Relaxed crystal structures

Pd3Bi2Se2 (C2/m), relaxed in r2SCAN+rVV10:
{"group": "C2/m", "cell": {"a": 11.809, "b": 8.44, "c": 8.428, "beta": 133.51}, "sites": [["Pd", "4e", 0.25, 0.25, 0], ["Pd", "4g", 0, 0.2152, 0], ["Pd", "4i", 0.471, 0, 0.6907], ["Bi", "4i", 0.2509, 0, 0.2381], ["Bi", "4i", 0.2937, 0, 0.8097], ["Se", "8j", 0.0315, 0.2084, 0.3209]]}

PdNb2Se5 (C2/m), relaxed in r2SCAN+rVV10:
{"group": "C2/m", "cell": {"a": 12.876, "b": 3.422, "c": 15.727, "beta": 102.07}, "sites": [["Nb", "4i", 0.5758, 0, 0.1804], ["Nb", "4i", 0.1499, 0, 0.3748], ["Pd", "2a", 0, 0, 0], ["Pd", "2c", 0, 0, 0.5], ["Se", "4i", 0.3509, 0, 0.4915], ["Se", "4i", 0.7513, 0, 0.2967], ["Se", "4i", 0.1736, 0, 0.1002], ["Se", "4i", 0.9243, 0, 0.1297], ["Se", "4i", 0.4984, 0, 0.3188]]}

PdTa2Se6 (C2/m), relaxed in PBEsol:
{"group": "C2/m", "cell": {"a": 12.708, "b": 3.344, "c": 10.495, "beta": 117.77}, "sites": [["Pd", "2a", 0, 0, 0], ["Ta", "4i", 0.6776, 0, 0.2877], ["Se", "4i", 0.0061, 0, 0.2369], ["Se", "4i", 0.2177, 0, 0.127], ["Se", "4i", 0.3386, 0, 0.4627]]}

PdBi4I2 (I4/mcm), relaxed in r2SCAN+rVV10:
{"group": "I4/mcm", "cell": {"a": 12.644, "c": 6.057}, "sites": [["Pd", "4a", 0, 0, 0.25], ["Bi", "16k", 0.0576, 0.1831, 0], ["I", "8h", 0.1381, 0.6381, 0]]}

RuBi4I2 (I4/m), relaxed in r2SCAN+rVV10:
{"group": "I4/m", "cell": {"a": 11.889, "c": 6.785}, "sites": [["Ru", "4e", 0, 0, 0.2098], ["Bi", "8h", 0.0923, 0.177, 0], ["Bi", "8h", 0.3334, 0.4348, 0], ["I", "8h", 0.3554, 0.1066, 0]]}

PdTa2Se5 (Cmcm), relaxed in r2SCAN+rVV10:
{"group": "Cmcm", "cell": {"a": 3.561, "b": 13.095, "c": 15.815}, "sites": [["Ta", "8f", 0, 0.2105, 0.1103], ["Pd", "4c", 0, 0.6797, 0.25], ["Se", "8f", 0, 0.5698, 0.1216], ["Se", "8f", 0, 0.1585, 0.946], ["Se", "4c", 0, 0.3164, 0.25]]}

PdSeBr (P42/mmc), relaxed in r2SCAN+rVV10:
{"group": "P4_2/mmc", "cell": {"a": 7.302, "c": 5.326}, "sites": [["Pd", "4j", 0.2485, 0, 0], ["Se", "4l", 0.2235, 0, 0.5], ["Br", "4k", 0.2422, 0.5, 0.5]]}

PdSeCl (P42/mmc), relaxed in r2SCAN+rVV10:
{"group": "P4_2/mmc", "cell": {"a": 7.059, "c": 5.361}, "sites": [["Pd", "4j", 0.2559, 0, 0], ["Se", "4l", 0.2286, 0, 0.5], ["Cl", "4k", 0.2399, 0.5, 0.5]]}

PdSeF (P42/mmc), relaxed in r2SCAN+rVV10:
{"group": "P4_2/mmc", "cell": {"a": 6.723, "c": 5.267}, "sites": [["Pd", "4j", 0.2635, 0, 0], ["Se", "4l", 0.2418, 0, 0.5], ["F", "4k", 0.2011, 0.5, 0.5]]}
